Relaxed structures: Pm-3m RuAl(100) on I41/a BaMoO4(001)

13 cells of RuAl(100) on 4 of BaMoO4(001), with [02-3] along [100]; the film is strained by +4.1% and +4.1% in the plane and −3.1% along its normal. The learned potential PET-MAD placed the film on the substrate, for up to three pairs of terminations. DFT then relaxed up to 6 Å on each side of the interface, with the rest of the substrate held and the rest of the film rigid, and the same atoms of each slab alone.

The interface (52 Al, 24 Ba, 24 Mo, 96 O and 52 Ru atoms), relaxed in r2SCAN+rVV10:
248
Lattice="11.1764 0 0 0 11.1764 0 0 0 43.2" pbc="T T F"
O 4.354 2.029 6.924
O 9.942 2.029 6.924
O 1.219 3.564 6.923
O 6.807 3.564 6.923
O 4.354 7.617 6.924
O 9.942 7.617 6.924
O 1.219 9.152 6.923
O 6.807 9.152 6.923
Ba 2.793 -0.001 7.86
Ba 8.381 -0.001 7.86
Mo 5.584 2.792 7.915
Mo 11.172 2.792 7.915
Ba 2.793 5.587 7.86
Ba 8.381 5.587 7.86
Mo 5.584 8.38 7.915
Mo 11.172 8.38 7.915
O 0.779 1.482 8.853
O 6.367 1.482 8.853
O 4.805 4.098 8.862
O 10.393 4.098 8.862
O 0.779 7.07 8.853
O 6.367 7.07 8.853
O 4.805 9.687 8.862
O 10.393 9.687 8.862
O 3.495 1.492 10.025
O 9.083 1.492 10.025
O 2.093 4.094 10.025
O 7.681 4.094 10.025
O 3.495 7.08 10.025
O 9.083 7.08 10.025
O 2.093 9.682 10.025
O 7.681 9.682 10.025
Ba -0.001 0.001 11.005
Ba 5.588 0.001 11.005
Mo 2.795 2.794 11.007
Mo 8.383 2.794 11.007
Ba -0.001 5.589 11.005
Ba 5.588 5.589 11.005
Mo 2.795 8.382 11.007
Mo 8.383 8.382 11.007
O 1.496 2.102 11.998
O 7.084 2.102 11.998
O 4.093 3.486 11.998
O 9.681 3.486 11.998
O 1.496 7.69 11.998
O 7.084 7.69 11.998
O 4.093 9.074 11.998
O 9.681 9.074 11.998
O 4.093 0.692 13.169
O 9.681 0.692 13.169
O 1.496 4.896 13.169
O 7.084 4.896 13.169
O 4.093 6.28 13.169
O 9.681 6.28 13.169
O 1.496 10.484 13.169
O 7.084 10.484 13.169
Mo 2.794 0 14.162
Mo 8.382 0 14.162
Ba 0 2.794 14.162
Ba 5.588 2.794 14.162
Mo 2.794 5.588 14.162
Mo 8.382 5.588 14.162
Ba 0 8.382 14.162
Ba 5.588 8.382 14.162
O 2.102 1.299 15.154
O 7.69 1.299 15.154
O 3.486 4.29 15.154
O 9.074 4.29 15.154
O 2.102 6.887 15.154
O 7.69 6.887 15.154
O 3.486 9.878 15.154
O 9.074 9.878 15.154
O 4.896 1.299 16.326
O 10.484 1.299 16.326
O 0.692 4.29 16.326
O 6.28 4.29 16.326
O 4.896 6.887 16.326
O 10.484 6.887 16.326
O 0.692 9.878 16.326
O 6.28 9.878 16.326
Mo 0 0 17.318
Mo 5.588 0 17.318
Ba 2.794 2.794 17.318
Ba 8.382 2.794 17.318
Mo 0 5.588 17.318
Mo 5.588 5.588 17.318
Ba 2.794 8.382 17.318
Ba 8.382 8.382 17.318
O 1.299 0.692 18.311
O 6.887 0.692 18.311
O 4.29 4.896 18.311
O 9.878 4.896 18.311
O 1.299 6.28 18.311
O 6.887 6.28 18.311
O 4.29 10.484 18.311
O 9.878 10.484 18.311
O 4.29 2.102 19.482
O 9.878 2.102 19.482
O 1.299 3.486 19.482
O 6.887 3.486 19.482
O 4.29 7.69 19.482
O 9.878 7.69 19.482
O 1.299 9.074 19.482
O 6.887 9.074 19.482
Mo 5.576 8.392 20.45
Mo 5.6 2.773 20.467
Mo 11.158 2.82 20.456
Ba 2.796 5.571 20.529
Ba 8.353 5.596 20.544
Mo 11.168 8.409 20.466
Ba 8.346 11.127 20.498
Ba 2.753 0.069 20.564
O 4.934 4.097 21.422
O 10.463 4.13 21.417
O 0.716 7.123 21.43
O 6.268 7.101 21.441
O 4.858 9.709 21.374
O 0.593 1.53 21.5
O 6.276 1.464 21.454
O 10.54 9.745 21.456
O 9.108 7.185 22.646
O 3.377 7.053 22.714
O 7.636 9.75 22.751
O 2.36 9.874 22.931
O 3.384 1.654 23.01
O 2.236 4.197 23.008
O 7.619 3.857 23.158
Ba 0 5.63 23.519
Ba 5.515 5.627 23.534
Ba 5.245 11.077 23.565
Ba 0.145 0.069 23.722
Mo 8.328 8.411 23.695
Mo 2.792 8.354 23.779
Mo 2.901 3.004 24.144
O 9.513 1.937 24.334
O 6.949 7.496 24.439
O 1.214 7.739 24.454
Mo 7.927 2.832 24.58
O 4.363 8.822 24.634
O 9.759 9.166 24.61
O 4.608 3.546 24.721
O 6.683 1.445 24.953
O 1.707 1.791 25.01
O 9.428 5.662 25.405
Ru 5.572 2.588 26.34
Ru 1.21 3.368 26.3
Ru 3.808 4.745 26.322
Ru 8.662 9.224 26.316
Ru 7.33 0.011 26.412
Ru 2.799 0.597 26.409
Ru 9.706 1.679 26.438
Ru 8.219 4.384 26.35
Ru 6.525 6.985 26.361
Ru 1.904 7.808 26.361
Ru 4.076 9.703 26.422
Ru 0.068 10.207 26.517
Ru 10.83 5.186 26.62
Al 4.168 7.149 27.681
Al 5.051 0.485 27.827
Al 5.93 4.797 27.758
Al 1.849 5.622 27.792
Al 0.611 1.217 27.871
Al 7.636 2.151 27.909
Al 3.292 2.92 27.876
Al 10.997 8.184 27.906
Al 6.54 9.018 27.853
Al 2.166 9.799 27.948
Al 10.037 3.524 28.044
Al 8.315 6.573 27.952
Al 9.354 10.907 28.008
Ru 10.568 5.98 29.063
Ru 2.82 0.822 29.21
Ru 5.447 2.594 29.216
Ru 1.129 3.442 29.206
Ru 8.819 8.64 29.185
Ru 4.481 9.433 29.177
Ru 7.109 11.168 29.248
Ru 7.973 4.302 29.282
Ru 3.75 5.125 29.27
Ru 6.207 6.889 29.296
Ru 1.97 7.696 29.281
Ru 0.217 10.299 29.394
Ru 9.703 1.662 29.463
Al 4.966 0.418 30.688
Al 0.763 1.319 30.728
Al 7.485 2.127 30.743
Al 3.256 2.966 30.698
Al 10.173 3.921 30.737
Al 5.839 4.705 30.726
Al 1.522 5.545 30.69
Al 8.434 6.464 30.708
Al 4.097 7.302 30.711
Al 10.96 8.084 30.708
Al 6.672 9.038 30.703
Al 2.429 9.871 30.738
Al 9.2 10.669 30.774
Ru 2.822 0.842 32.155
Ru 9.7 1.702 32.155
Ru 5.401 2.561 32.155
Ru 1.103 3.421 32.155
Ru 7.981 4.281 32.155
Ru 3.682 5.14 32.155
Ru 10.56 6 32.155
Ru 6.261 6.86 32.155
Ru 1.962 7.72 32.155
Ru 8.84 8.579 32.155
Ru 4.542 9.439 32.155
Ru 0.243 10.299 32.155
Ru 7.121 11.158 32.155
Al 4.973 0.412 33.541
Al 0.674 1.272 33.541
Al 7.552 2.131 33.541
Al 3.254 2.991 33.541
Al 10.131 3.851 33.541
Al 5.833 4.71 33.541
Al 1.534 5.57 33.541
Al 8.412 6.43 33.541
Al 4.113 7.29 33.541
Al 10.991 8.149 33.541
Al 6.692 9.009 33.541
Al 2.394 9.869 33.541
Al 9.271 10.729 33.541
Ru 2.821 0.845 35.117
Ru 9.699 1.705 35.117
Ru 5.401 2.564 35.117
Ru 1.102 3.424 35.117
Ru 7.98 4.284 35.117
Ru 3.681 5.144 35.117
Ru 10.559 6.003 35.117
Ru 6.26 6.863 35.117
Ru 1.962 7.723 35.117
Ru 8.839 8.582 35.117
Ru 4.541 9.442 35.117
Ru 0.242 10.302 35.117
Ru 7.12 11.162 35.117
Al 4.971 0.411 36.277
Al 0.673 1.271 36.277
Al 7.55 2.131 36.277
Al 3.252 2.99 36.277
Al 10.13 3.85 36.277
Al 5.831 4.71 36.277
Al 1.532 5.57 36.277
Al 8.41 6.429 36.277
Al 4.111 7.289 36.277
Al 10.989 8.149 36.277
Al 6.691 9.008 36.277
Al 2.392 9.868 36.277
Al 9.27 10.728 36.277

The strained slab of Pm-3m RuAl(100) alone (52 Al and 52 Ru atoms), relaxed in r2SCAN+rVV10:
104
Lattice="11.1764 0 0 0 11.1764 0 0 0 23.04" pbc="T T F"
Ru 1.296 3.254 6.638
Ru 6.002 6.864 6.632
Ru 10.916 10.193 6.635
Ru 7.055 0.319 6.681
Ru 2.844 1.073 6.655
Ru 9.464 1.307 6.664
Ru 5.223 1.962 6.738
Ru 8.127 4.285 6.667
Ru 3.198 5.193 6.682
Ru 10.026 5.971 6.718
Ru 2.213 7.509 6.695
Ru 9.151 8.337 6.687
Ru 4.248 8.999 6.662
Al 5.721 4.632 7.931
Al 2.169 9.873 7.93
Al 0.544 1.155 8.02
Al 10.133 3.574 7.955
Al 6.609 8.909 7.98
Al 4.763 0.014 8.059
Al 7.538 2.195 8.111
Al 1.237 5.433 8.095
Al 8.051 6.373 8.091
Al 11.083 8.015 8.087
Al 3.163 2.963 8.171
Al 4.102 7.082 8.208
Al 9.079 10.586 8.179
Ru 2.689 0.728 9.428
Ru 5.301 2.417 9.365
Ru 10.355 5.87 9.411
Ru 8.742 8.44 9.42
Ru 0.119 10.187 9.442
Ru 6.967 11.063 9.411
Ru 9.602 1.57 9.483
Ru 0.976 3.281 9.472
Ru 7.885 4.209 9.453
Ru 3.548 5.02 9.469
Ru 6.129 6.741 9.544
Ru 1.891 7.603 9.454
Ru 4.39 9.262 9.477
Al 4.84 0.293 10.903
Al 0.564 1.137 10.924
Al 7.42 2.017 10.912
Al 3.149 2.856 10.928
Al 10.009 3.732 10.912
Al 5.708 4.545 10.89
Al 1.375 5.455 10.906
Al 8.296 6.323 10.944
Al 10.875 8.016 10.904
Al 6.589 8.923 10.894
Al 2.256 9.764 10.903
Al 9.128 10.591 10.928
Al 3.976 7.155 10.969
Ru 2.697 0.718 12.337
Ru 9.575 1.578 12.337
Ru 5.277 2.437 12.337
Ru 0.978 3.297 12.337
Ru 7.856 4.157 12.337
Ru 3.557 5.016 12.337
Ru 10.435 5.876 12.337
Ru 6.136 6.736 12.337
Ru 1.838 7.596 12.337
Ru 8.715 8.455 12.337
Ru 4.417 9.315 12.337
Ru 0.118 10.175 12.337
Ru 6.996 11.034 12.337
Al 4.848 0.288 13.724
Al 0.549 1.148 13.724
Al 7.427 2.007 13.724
Al 3.129 2.867 13.724
Al 10.007 3.727 13.724
Al 5.708 4.587 13.724
Al 1.409 5.446 13.724
Al 8.287 6.306 13.724
Al 3.988 7.166 13.724
Al 10.866 8.025 13.724
Al 6.568 8.885 13.724
Al 2.269 9.745 13.724
Al 9.147 10.605 13.724
Ru 2.697 0.721 15.3
Ru 9.574 1.581 15.3
Ru 5.276 2.44 15.3
Ru 0.977 3.3 15.3
Ru 7.855 4.16 15.3
Ru 3.556 5.02 15.3
Ru 10.434 5.879 15.3
Ru 6.136 6.739 15.3
Ru 1.837 7.599 15.3
Ru 8.715 8.459 15.3
Ru 4.416 9.318 15.3
Ru 0.118 10.178 15.3
Ru 6.995 11.038 15.3
Al 4.846 0.287 16.459
Al 0.548 1.147 16.459
Al 7.426 2.007 16.459
Al 3.127 2.867 16.459
Al 10.005 3.726 16.459
Al 5.706 4.586 16.459
Al 1.407 5.446 16.459
Al 8.285 6.305 16.459
Al 3.987 7.165 16.459
Al 10.864 8.025 16.459
Al 6.566 8.885 16.459
Al 2.267 9.744 16.459
Al 9.145 10.604 16.459

The interface (52 Al, 24 Ba, 24 Mo, 96 O and 52 Ru atoms), relaxed in r2SCAN+rVV10:
248
Lattice="11.1764 0 0 0 11.1764 0 0 0 43.2" pbc="T T F"
O 4.354 2.029 6.892
O 9.942 2.029 6.892
O 1.219 3.564 6.891
O 6.807 3.564 6.891
O 4.354 7.617 6.892
O 9.942 7.617 6.892
O 1.219 9.152 6.891
O 6.807 9.152 6.891
Ba 2.793 -0.001 7.828
Ba 8.381 -0.001 7.828
Ba 2.793 5.587 7.828
Ba 8.381 5.587 7.828
Mo 5.584 2.792 7.883
Mo 11.172 2.792 7.883
Mo 5.584 8.38 7.883
Mo 11.172 8.38 7.883
O 0.779 1.482 8.821
O 6.367 1.482 8.821
O 4.805 4.098 8.83
O 10.393 4.098 8.83
O 0.779 7.07 8.821
O 6.367 7.07 8.821
O 4.805 9.687 8.83
O 10.393 9.687 8.83
O 3.495 1.492 9.993
O 9.083 1.492 9.993
O 2.093 4.094 9.993
O 7.681 4.094 9.993
O 3.495 7.08 9.993
O 9.083 7.08 9.993
O 2.093 9.682 9.993
O 7.681 9.682 9.993
Ba -0.001 0.001 10.973
Ba 5.588 0.001 10.973
Mo 2.795 2.794 10.976
Mo 8.383 2.794 10.976
Ba -0.001 5.589 10.973
Ba 5.588 5.589 10.973
Mo 2.795 8.382 10.976
Mo 8.383 8.382 10.976
O 1.496 2.102 11.966
O 7.084 2.102 11.966
O 4.093 3.486 11.966
O 9.681 3.486 11.966
O 1.496 7.69 11.966
O 7.084 7.69 11.966
O 4.093 9.074 11.966
O 9.681 9.074 11.966
O 4.093 0.692 13.137
O 9.681 0.692 13.137
O 1.496 4.896 13.137
O 7.084 4.896 13.137
O 4.093 6.28 13.137
O 9.681 6.28 13.137
O 1.496 10.484 13.137
O 7.084 10.484 13.137
Mo 2.794 0 14.13
Mo 8.382 0 14.13
Ba 0 2.794 14.13
Ba 5.588 2.794 14.13
Mo 2.794 5.588 14.13
Mo 8.382 5.588 14.13
Ba 0 8.382 14.13
Ba 5.588 8.382 14.13
O 2.102 1.299 15.122
O 7.69 1.299 15.122
O 3.486 4.29 15.122
O 9.074 4.29 15.122
O 2.102 6.887 15.122
O 7.69 6.887 15.122
O 3.486 9.878 15.122
O 9.074 9.878 15.122
O 4.896 1.299 16.294
O 10.484 1.299 16.294
O 0.692 4.29 16.294
O 6.28 4.29 16.294
O 4.896 6.887 16.294
O 10.484 6.887 16.294
O 0.692 9.878 16.294
O 6.28 9.878 16.294
Mo 0 0 17.286
Mo 5.588 0 17.286
Ba 2.794 2.794 17.286
Ba 8.382 2.794 17.286
Mo 0 5.588 17.286
Mo 5.588 5.588 17.286
Ba 2.794 8.382 17.286
Ba 8.382 8.382 17.286
O 1.299 0.692 18.279
O 6.887 0.692 18.279
O 4.29 4.896 18.279
O 9.878 4.896 18.279
O 1.299 6.28 18.279
O 6.887 6.28 18.279
O 4.29 10.484 18.279
O 9.878 10.484 18.279
O 4.29 2.102 19.45
O 9.878 2.102 19.45
O 1.299 3.486 19.45
O 6.887 3.486 19.45
O 4.29 7.69 19.45
O 9.878 7.69 19.45
O 1.299 9.074 19.45
O 6.887 9.074 19.45
Ba 2.86 0.043 20.406
Mo 0.016 2.759 20.425
Mo 5.592 2.785 20.449
Ba 8.417 5.566 20.437
Ba 2.827 5.672 20.387
Mo 5.585 8.389 20.445
Mo 0.011 8.354 20.453
Ba 8.442 11.129 20.561
O 0.859 1.482 21.315
O 0.713 6.997 21.313
O 6.21 1.443 21.441
O 4.791 4.055 21.388
O 6.228 7.063 21.433
O 4.796 9.654 21.414
O 10.57 4.067 21.465
O 10.666 9.691 21.517
O 9.284 7.185 22.334
O 9.509 1.683 22.453
O 7.571 3.96 22.458
O 7.417 9.416 22.659
O 2.97 6.882 22.845
O 3.291 1.368 23.136
Mo 8.679 2.954 23.407
Ba 0.709 5.102 23.546
Mo 8.304 8.085 23.467
Ba 0.572 0.3 23.605
Ba 5.321 5.574 23.563
Ba 5.393 11.057 23.619
Mo 2.685 7.923 24.295
Mo 3.348 2.664 24.464
O 9.648 4.036 24.522
O 7.438 6.879 24.527
O 1.371 2.592 24.638
O 3.056 4.71 24.64
O 2.306 9.73 24.602
O 7.852 1.972 24.653
O 5.161 3.096 24.659
O 0.927 7.359 24.685
O 4.541 8.089 24.657
O 9.328 8.886 24.68
Al 1.19 2.751 26.443
Al 5.561 3.535 26.435
Al 9.809 4.455 26.396
Al 3.009 5.247 26.37
Al 7.354 6.323 26.397
Al 0.415 7.139 26.425
Al 4.83 7.987 26.438
Al 8.085 1.888 26.493
Al 9.098 8.868 26.521
Al 2.152 9.804 26.484
Al 3.818 1.054 26.56
Al 10.707 0.206 26.747
Al 6.469 10.523 26.732
Ru 5.181 5.779 27.635
Ru 2.616 7.522 27.562
Ru 3.386 3.187 27.729
Ru 7.695 4.092 27.69
Ru 0.813 4.942 27.659
Ru 9.467 6.659 27.697
Ru 1.685 0.645 27.838
Ru 5.992 1.491 27.827
Ru 10.26 2.368 27.766
Ru 6.907 8.379 27.789
Ru 0.028 9.236 27.804
Ru 4.296 10.104 27.785
Ru 8.584 10.964 27.832
Al 1.257 2.829 29.249
Al 5.561 3.677 29.236
Al 9.859 4.523 29.226
Al 2.997 5.381 29.18
Al 7.301 6.211 29.227
Al 0.457 7.066 29.217
Al 4.698 7.911 29.217
Al 3.85 1.08 29.297
Al 8.148 1.968 29.278
Al 9.031 8.786 29.284
Al 2.167 9.623 29.26
Al 10.724 0.221 29.355
Al 6.43 10.518 29.351
Ru 1.713 0.642 30.713
Ru 6.002 1.516 30.717
Ru 10.303 2.379 30.706
Ru 3.423 3.236 30.683
Ru 7.721 4.089 30.692
Ru 0.851 4.944 30.678
Ru 5.141 5.8 30.674
Ru 9.452 6.654 30.687
Ru 2.57 7.505 30.653
Ru 6.859 8.36 30.703
Ru 11.173 9.225 30.706
Ru 4.279 10.086 30.707
Ru 8.581 10.959 30.722
Al 10.733 0.211 32.098
Al 3.855 1.071 32.098
Al 8.154 1.931 32.098
Al 1.276 2.79 32.098
Al 5.575 3.65 32.098
Al 9.873 4.51 32.098
Al 2.995 5.37 32.098
Al 7.294 6.229 32.098
Al 0.416 7.089 32.098
Al 4.715 7.949 32.098
Al 9.014 8.809 32.098
Al 2.136 9.668 32.098
Al 6.434 10.528 32.098
Ru 1.71 0.643 33.565
Ru 6.009 1.503 33.565
Ru 10.308 2.362 33.565
Ru 3.43 3.222 33.565
Ru 7.728 4.082 33.565
Ru 0.851 4.942 33.565
Ru 5.149 5.801 33.565
Ru 9.448 6.661 33.565
Ru 2.57 7.521 33.565
Ru 6.869 8.38 33.565
Ru 11.167 9.24 33.565
Ru 4.289 10.1 33.565
Ru 8.588 10.96 33.565
Al 10.737 0.212 35.003
Al 3.859 1.071 35.003
Al 8.158 1.931 35.003
Al 1.28 2.791 35.003
Al 5.579 3.65 35.003
Al 9.877 4.51 35.003
Al 3 5.37 35.003
Al 7.298 6.23 35.003
Al 0.42 7.089 35.003
Al 4.719 7.949 35.003
Al 9.018 8.809 35.003
Al 2.14 9.668 35.003
Al 6.438 10.528 35.003
Ru 1.711 0.642 36.289
Ru 6.01 1.502 36.289
Ru 10.309 2.362 36.289
Ru 3.431 3.222 36.289
Ru 7.729 4.081 36.289
Ru 0.852 4.941 36.289
Ru 5.15 5.801 36.289
Ru 9.449 6.661 36.289
Ru 2.571 7.52 36.289
Ru 6.87 8.38 36.289
Ru 11.168 9.24 36.289
Ru 4.29 10.099 36.289
Ru 8.589 10.959 36.289

The strained slab of Pm-3m RuAl(100) alone (52 Al and 52 Ru atoms), relaxed in r2SCAN+rVV10:
104
Lattice="11.1764 0 0 0 11.1764 0 0 0 23.04" pbc="T T F"
Al 10.72 0.252 6.652
Al 3.842 1.112 6.652
Al 8.141 1.972 6.652
Al 1.263 2.831 6.652
Al 5.562 3.691 6.652
Al 9.86 4.551 6.652
Al 2.983 5.411 6.652
Al 7.281 6.27 6.652
Al 0.403 7.13 6.652
Al 4.702 7.99 6.652
Al 9 8.849 6.652
Al 2.123 9.709 6.652
Al 6.421 10.569 6.652
Ru 1.693 0.682 7.814
Ru 5.991 1.542 7.814
Ru 10.29 2.402 7.814
Ru 3.412 3.261 7.814
Ru 7.711 4.121 7.814
Ru 0.833 4.981 7.814
Ru 5.132 5.84 7.814
Ru 9.43 6.7 7.814
Ru 2.553 7.56 7.814
Ru 6.851 8.42 7.814
Ru 11.15 9.279 7.814
Ru 4.272 10.139 7.814
Ru 8.571 10.999 7.814
Al 10.72 0.252 9.377
Al 3.842 1.112 9.377
Al 8.141 1.972 9.377
Al 1.263 2.831 9.377
Al 5.562 3.691 9.377
Al 9.86 4.551 9.377
Al 2.983 5.411 9.377
Al 7.281 6.27 9.377
Al 0.403 7.13 9.377
Al 4.702 7.99 9.377
Al 9.001 8.85 9.377
Al 2.123 9.709 9.377
Al 6.421 10.569 9.377
Ru 1.693 0.682 10.791
Ru 5.991 1.542 10.791
Ru 10.29 2.402 10.791
Ru 3.412 3.261 10.791
Ru 7.711 4.121 10.791
Ru 0.833 4.981 10.791
Ru 5.132 5.84 10.791
Ru 9.43 6.7 10.791
Ru 2.552 7.56 10.791
Ru 6.851 8.42 10.791
Ru 11.15 9.279 10.791
Ru 4.272 10.139 10.791
Ru 8.57 10.999 10.791
Al 10.719 0.252 12.203
Al 3.841 1.112 12.203
Al 8.14 1.971 12.203
Al 1.262 2.831 12.203
Al 5.561 3.691 12.203
Al 9.859 4.551 12.203
Al 2.982 5.41 12.203
Al 7.28 6.27 12.203
Al 0.402 7.13 12.203
Al 4.701 7.99 12.203
Al 9 8.849 12.203
Al 2.122 9.709 12.203
Al 6.42 10.569 12.203
Ru 1.696 0.684 13.669
Ru 5.995 1.543 13.669
Ru 10.293 2.403 13.669
Ru 3.416 3.263 13.669
Ru 7.714 4.123 13.669
Ru 0.837 4.982 13.669
Ru 5.135 5.842 13.669
Ru 9.434 6.702 13.669
Ru 2.556 7.562 13.669
Ru 6.855 8.421 13.669
Ru 11.153 9.281 13.669
Ru 4.275 10.141 13.669
Ru 8.574 11 13.669
Al 10.723 0.252 15.107
Al 3.845 1.112 15.107
Al 8.144 1.972 15.107
Al 1.266 2.831 15.107
Al 5.565 3.691 15.107
Al 9.863 4.551 15.107
Al 2.986 5.411 15.107
Al 7.284 6.27 15.107
Al 0.406 7.13 15.107
Al 4.705 7.99 15.107
Al 9.004 8.85 15.107
Al 2.126 9.709 15.107
Al 6.424 10.569 15.107
Ru 1.697 0.683 16.394
Ru 5.996 1.543 16.394
Ru 10.294 2.403 16.394
Ru 3.417 3.262 16.394
Ru 7.715 4.122 16.394
Ru 0.838 4.982 16.394
Ru 5.136 5.841 16.394
Ru 9.435 6.701 16.394
Ru 2.557 7.561 16.394
Ru 6.856 8.421 16.394
Ru 11.154 9.28 16.394
Ru 4.276 10.14 16.394
Ru 8.575 11 16.394
